Relaxed structures from a DFT study of Cp adsorbed on Al/Ni-terminated NiAl(110) precovered with 12.8 Al per nm²

They can include metastable forms and reference structures, such as a clean host or a free molecule. Learned potentials proposed many of the starting structures, and made any amorphous part.

A slab (Al44C5H5Ni32), relaxed in rev-vdW-DF2 with the first 32 atoms held:
86
Lattice="9.9787 0 0 -3.3262 9.408 0 0 0 25" pbc="T T F"
Ni 0 0 6
Al 2.495 0 6
Ni 4.989 0 6
Al 7.484 0 6
Al -0.832 2.352 6
Ni 1.663 2.352 6
Al 4.158 2.352 6
Ni 6.652 2.352 6
Ni -1.663 4.704 6
Al 0.832 4.704 6
Ni 3.326 4.704 6
Al 5.821 4.704 6
Al -2.495 7.056 6
Ni 0 7.056 6
Al 2.495 7.056 6
Ni 4.989 7.056 6
Al 0.832 1.176 8.037
Ni 3.326 1.176 8.037
Al 5.821 1.176 8.037
Ni 8.316 1.176 8.037
Ni 0 3.528 8.037
Al 2.495 3.528 8.037
Ni 4.989 3.528 8.037
Al 7.484 3.528 8.037
Al -0.832 5.88 8.037
Ni 1.663 5.88 8.037
Al 4.158 5.88 8.037
Ni 6.653 5.88 8.037
Ni -1.663 8.232 8.037
Al 0.832 8.232 8.037
Ni 3.326 8.232 8.037
Al 5.821 8.232 8.037
Al 4.172 2.358 10.047
Al 0.832 4.72 10.048
Ni 3.327 4.704 10.004
Al 5.819 4.688 10.048
Al 2.48 7.049 10.048
Ni 0.001 0.001 10.082
Ni 4.99 0 10.071
Al 7.493 0.015 10.077
Ni 1.661 2.349 10.055
Al 9.136 2.341 10.077
Ni 6.65 2.354 10.09
Ni -1.664 4.704 10.071
Al -2.483 7.069 10.076
Ni 0.003 7.054 10.09
Ni 4.991 7.059 10.057
Al -0.839 9.394 10.077
Ni 3.344 1.214 12.046
Ni 0.03 3.558 12.047
Al 2.521 3.566 12.025
Al 4.13 5.841 12.032
Ni 6.621 5.854 12.043
Ni 3.312 8.194 12.044
Al 5.825 1.148 12.145
Ni 8.357 1.149 12.145
Al 0.858 1.213 12.127
Ni 5.033 3.495 12.104
Al 7.511 3.533 12.143
Al -0.86 5.874 12.145
Ni 1.617 5.91 12.105
Al 5.797 8.199 12.126
Ni -1.702 8.262 12.144
Al 0.827 8.259 12.144
Al 3.903 2.522 14.128
Al 1.078 4.52 14.129
Al 5.615 4.871 14.117
Al 2.722 6.916 14.118
Al 2.663 0.146 14.167
Al -0.75 2.561 14.167
Al 7.401 6.859 14.164
Al 3.998 9.263 14.165
Al 0.003 0.005 14.546
Al 6.603 2.376 14.581
Al 0.039 7.016 14.58
Al 3.363 4.752 15.772
H 4.662 6.728 17.647
H 3.523 2.51 17.733
H 1.261 3.985 17.739
H 5.625 4.208 17.68
C 4.576 4.49 17.726
C 2.649 5.747 17.732
C 4.069 5.819 17.714
H 1.967 6.593 17.691
C 3.469 3.595 17.75
C 2.276 4.373 17.753

A slab (Al44C5H5Ni32), relaxed in rev-vdW-DF2 with the first 32 atoms held:
86
Lattice="9.9787 0 0 -3.3262 9.408 0 0 0 25" pbc="T T F"
Ni 0 0 6
Al 2.495 0 6
Ni 4.989 0 6
Al 7.484 0 6
Al -0.832 2.352 6
Ni 1.663 2.352 6
Al 4.158 2.352 6
Ni 6.652 2.352 6
Ni -1.663 4.704 6
Al 0.832 4.704 6
Ni 3.326 4.704 6
Al 5.821 4.704 6
Al -2.495 7.056 6
Ni 0 7.056 6
Al 2.495 7.056 6
Ni 4.989 7.056 6
Al 0.832 1.176 8.037
Ni 3.326 1.176 8.037
Al 5.821 1.176 8.037
Ni 8.316 1.176 8.037
Ni 0 3.528 8.037
Al 2.495 3.528 8.037
Ni 4.989 3.528 8.037
Al 7.484 3.528 8.037
Al -0.832 5.88 8.037
Ni 1.663 5.88 8.037
Al 4.158 5.88 8.037
Ni 6.653 5.88 8.037
Ni -1.663 8.232 8.037
Al 0.832 8.232 8.037
Ni 3.326 8.232 8.037
Al 5.821 8.232 8.037
Ni 9.976 0 10.043
Ni 6.654 2.349 10.043
Al -0.826 2.359 10.009
Al 4.152 9.399 10.013
Ni 4.982 0.002 10.075
Ni 1.672 2.352 10.069
Al 4.163 2.36 10.073
Ni -1.666 4.712 10.069
Al 0.846 4.723 10.069
Ni 3.339 4.694 10.1
Al 5.814 4.697 10.071
Al 2.483 7.04 10.075
Ni 4.994 7.049 10.075
Al -2.488 7.063 10.073
Ni -0.013 7.064 10.1
Al -0.835 9.399 10.071
Ni 8.318 1.179 11.938
Ni -0.026 3.49 12.021
Ni 3.357 8.275 12.038
Al 0.826 1.139 12.095
Ni 3.324 1.175 12.093
Al 5.828 1.214 12.104
Al 2.46 3.503 12.142
Al 7.452 3.51 12.095
Ni 4.93 3.571 12.133
Al -0.843 5.838 12.142
Ni 1.662 5.878 12.141
Al 4.168 5.918 12.14
Ni 6.653 5.877 12.093
Ni -1.602 8.19 12.132
Al 0.865 8.254 12.14
Al 5.855 8.251 12.103
Al 7.494 0.012 14.013
Al 9.142 2.344 14.003
Al 2.615 7.224 14.148
Al 2.398 0.181 14.185
Al 4.255 2.173 14.183
Al 0.705 4.524 14.154
Al 6.026 4.671 14.185
Al 7.284 7.088 14.182
Al 3.33 4.7 14.566
Al -0.004 7.056 14.566
Al 9.887 0.069 15.226
Al 6.749 2.286 15.227
H 5.91 0.062 17.435
C 6.94 0.414 17.433
C 9.24 0.478 17.378
C 7.351 1.805 17.38
C 8.773 1.821 17.397
H -0.58 2.711 17.439
H 4.762 7.939 17.434
C 4.745 9.028 17.433
H 0.262 0.188 17.716
H 6.74 2.648 17.719

A slab (Al44C5H5Ni32), relaxed in rev-vdW-DF2 with the first 32 atoms held:
86
Lattice="9.9787 0 0 -3.3262 9.408 0 0 0 25" pbc="T T F"
Ni 0 0 6
Al 2.495 0 6
Ni 4.989 0 6
Al 7.484 0 6
Al -0.832 2.352 6
Ni 1.663 2.352 6
Al 4.158 2.352 6
Ni 6.652 2.352 6
Ni -1.663 4.704 6
Al 0.832 4.704 6
Ni 3.326 4.704 6
Al 5.821 4.704 6
Al -2.495 7.056 6
Ni 0 7.056 6
Al 2.495 7.056 6
Ni 4.989 7.056 6
Al 0.832 1.176 8.037
Ni 3.326 1.176 8.037
Al 5.821 1.176 8.037
Ni 8.316 1.176 8.037
Ni 0 3.528 8.037
Al 2.495 3.528 8.037
Ni 4.989 3.528 8.037
Al 7.484 3.528 8.037
Al -0.832 5.88 8.037
Ni 1.663 5.88 8.037
Al 4.158 5.88 8.037
Ni 6.653 5.88 8.037
Ni -1.663 8.232 8.037
Al 0.832 8.232 8.037
Ni 3.326 8.232 8.037
Al 5.821 8.232 8.037
Al 2.493 0 10.028
Al 0.844 4.704 10.036
Al 2.499 7.045 10.036
Al -2.495 7.057 10.027
Ni 0.006 7.052 10.023
Ni 4.996 0.003 10.064
Al 7.495 0.013 10.077
Al 9.139 2.337 10.077
Ni 1.665 2.352 10.079
Al 4.171 2.363 10.084
Ni 6.655 2.35 10.092
Ni 3.332 4.7 10.09
Al 5.815 4.688 10.084
Ni 8.315 4.697 10.064
Ni 4.99 7.055 10.079
Ni -3.322 9.405 10.079
Ni 0.028 3.567 12.047
Ni 1.707 5.849 12.036
Ni 3.299 8.193 12.047
Ni -1.692 8.252 11.996
Ni 3.302 1.115 12.056
Al 5.805 1.148 12.126
Al 0.821 1.193 12.14
Al 2.506 3.498 12.147
Al 7.505 3.553 12.126
Al -0.799 5.909 12.07
Al 4.19 5.88 12.147
Ni 6.702 5.923 12.055
Al 0.815 8.192 12.071
Al 5.801 8.236 12.141
Ni 8.303 1.185 12.163
Ni 5.008 3.515 12.178
Al 0.716 4.8 14.113
Al -2.358 7.008 14.1
Al 2.367 7.132 14.112
Al -0.741 9.297 14.099
Al 4.011 2.146 14.166
Al -0.698 2.546 14.16
Al 5.968 4.913 14.167
Al 4.019 9.217 14.16
Al 9.91 0.048 14.646
Al 6.643 2.359 14.569
Al 3.386 4.662 14.621
Al 0.001 7.057 15.404
C -0.073 7.114 17.488
C -0.046 8.564 17.543
H 0.855 9.176 17.533
H 1.659 0.657 17.644
H -1.839 5.709 17.601
C -1.469 6.733 17.58
C -2.234 7.897 17.648
C -1.362 9.02 17.623
H 6.657 7.937 17.695
H 0.757 6.476 17.802

A slab (Al44C5H5Ni32), relaxed in rev-vdW-DF2 with the first 32 atoms held:
86
Lattice="9.9787 0 0 -3.3262 9.408 0 0 0 25" pbc="T T F"
Ni 0 0 6
Al 2.495 0 6
Ni 4.989 0 6
Al 7.484 0 6
Al -0.832 2.352 6
Ni 1.663 2.352 6
Al 4.158 2.352 6
Ni 6.652 2.352 6
Ni -1.663 4.704 6
Al 0.832 4.704 6
Ni 3.326 4.704 6
Al 5.821 4.704 6
Al -2.495 7.056 6
Ni 0 7.056 6
Al 2.495 7.056 6
Ni 4.989 7.056 6
Al 0.832 1.176 8.037
Ni 3.326 1.176 8.037
Al 5.821 1.176 8.037
Ni 8.316 1.176 8.037
Ni 0 3.528 8.037
Al 2.495 3.528 8.037
Ni 4.989 3.528 8.037
Al 7.484 3.528 8.037
Al -0.832 5.88 8.037
Ni 1.663 5.88 8.037
Al 4.158 5.88 8.037
Ni 6.653 5.88 8.037
Ni -1.663 8.232 8.037
Al 0.832 8.232 8.037
Ni 3.326 8.232 8.037
Al 5.821 8.232 8.037
Al 7.497 -0.001 10.036
Al -0.827 2.341 10.036
Ni 6.659 2.348 10.023
Al 4.158 2.353 10.028
Al 5.82 4.704 10.027
Ni 1.664 2.35 10.079
Ni -1.656 4.707 10.064
Al 0.843 4.717 10.077
Ni 3.331 4.701 10.079
Al 2.486 7.041 10.077
Al -2.481 7.067 10.084
Ni 0.003 7.054 10.092
Ni 4.991 7.056 10.079
Ni -3.32 9.404 10.09
Al -0.837 9.392 10.084
Ni 1.663 9.401 10.064
Ni 8.36 1.145 12.036
Ni -0.026 3.488 12.047
Ni 4.961 3.549 11.997
Ni 3.355 8.271 12.047
Al 0.864 1.175 12.147
Ni 3.377 1.219 12.057
Al 5.854 1.205 12.071
Al 2.475 3.532 12.14
Al 7.468 3.488 12.07
Ni 6.629 5.819 12.054
Al -0.847 5.851 12.126
Al 4.148 5.897 12.14
Al 5.832 8.202 12.147
Al 0.853 8.256 12.126
Ni 1.652 5.889 12.163
Ni -1.644 8.218 12.178
Al 7.37 0.097 14.113
Al 4.295 2.303 14.1
Al 9.02 2.429 14.112
Al 5.912 4.593 14.099
Al 2.641 0.207 14.166
Al 0.694 4.513 14.159
Al 7.337 6.848 14.167
Al 2.629 7.251 14.16
Al 3.259 4.752 14.646
Al -0.009 7.063 14.569
Al -3.266 9.365 14.621
Al 6.656 2.355 15.405
H 5.015 0.803 17.53
C 5.255 1.865 17.54
C 6.594 2.42 17.49
H 3.265 2.826 17.636
C 4.349 2.923 17.62
C 6.439 3.859 17.584
H 7.256 4.577 17.607
C 5.076 4.145 17.651
H 4.644 5.144 17.7
H 7.493 1.881 17.801

A slab (Al44C5H5Ni32), relaxed in rev-vdW-DF2 with the first 32 atoms held:
86
Lattice="9.9787 0 0 -3.3262 9.408 0 0 0 25" pbc="T T F"
Ni 0 0 6
Al 2.495 0 6
Ni 4.989 0 6
Al 7.484 0 6
Al -0.832 2.352 6
Ni 1.663 2.352 6
Al 4.158 2.352 6
Ni 6.652 2.352 6
Ni -1.663 4.704 6
Al 0.832 4.704 6
Ni 3.326 4.704 6
Al 5.821 4.704 6
Al -2.495 7.056 6
Ni 0 7.056 6
Al 2.495 7.056 6
Ni 4.989 7.056 6
Al 0.832 1.176 8.037
Ni 3.326 1.176 8.037
Al 5.821 1.176 8.037
Ni 8.316 1.176 8.037
Ni 0 3.528 8.037
Al 2.495 3.528 8.037
Ni 4.989 3.528 8.037
Al 7.484 3.528 8.037
Al -0.832 5.88 8.037
Ni 1.663 5.88 8.037
Al 4.158 5.88 8.037
Ni 6.653 5.88 8.037
Ni -1.663 8.232 8.037
Al 0.832 8.232 8.037
Ni 3.326 8.232 8.037
Al 5.821 8.232 8.037
Al -0.816 2.348 10.029
Ni 6.681 2.321 10.03
Ni 3.29 4.723 10.01
Al -2.481 7.068 10.025
Al 4.172 9.392 10.032
Ni 0.011 0.002 10.07
Al 2.507 0.008 10.053
Ni 5.001 0.026 10.087
Ni 1.689 2.368 10.067
Al 4.189 2.384 10.131
Al 0.82 4.718 10.065
Al 5.796 4.663 10.08
Ni 8.289 4.691 10.081
Ni 4.986 7.017 10.07
Ni 0.003 7.055 10.09
Al 2.478 7.051 10.062
Ni 8.346 1.169 11.982
Ni -0.029 3.5 12.038
Ni 6.695 5.924 11.999
Ni -1.663 8.238 12.031
Ni 3.352 8.233 12.021
Ni 3.315 1.138 12.109
Al 0.834 1.186 12.144
Al 5.808 1.197 12.148
Al 2.523 3.53 12.072
Al 7.395 3.52 12.101
Al -0.82 5.846 12.141
Al 4.194 5.817 12.083
Ni 1.664 5.865 12.138
Al 0.861 8.211 12.127
Al 5.816 8.228 12.132
Ni 4.894 3.373 13.015
Al 7.421 0.011 14.082
Al 9.04 2.451 14.106
Al -2.448 7.072 14.126
Al 2.667 7.227 14.144
Al -0.814 9.229 14.121
Al 0.826 4.399 14.161
Al 6.08 5.035 14.18
Al 3.483 2.125 14.398
Al 3.402 4.776 14.52
Al 9.94 0.069 14.718
Al 6.441 2.393 14.653
Al 0.156 6.844 14.705
H 4.797 0.537 16.499
C 4.781 1.616 16.653
H 2.599 2.057 16.842
C 3.623 2.427 16.782
C 5.927 2.449 16.866
H 6.924 2.074 17.105
C 4.053 3.752 17.126
C 5.445 3.761 17.185
H 3.394 4.587 17.363
H 6.072 4.617 17.429
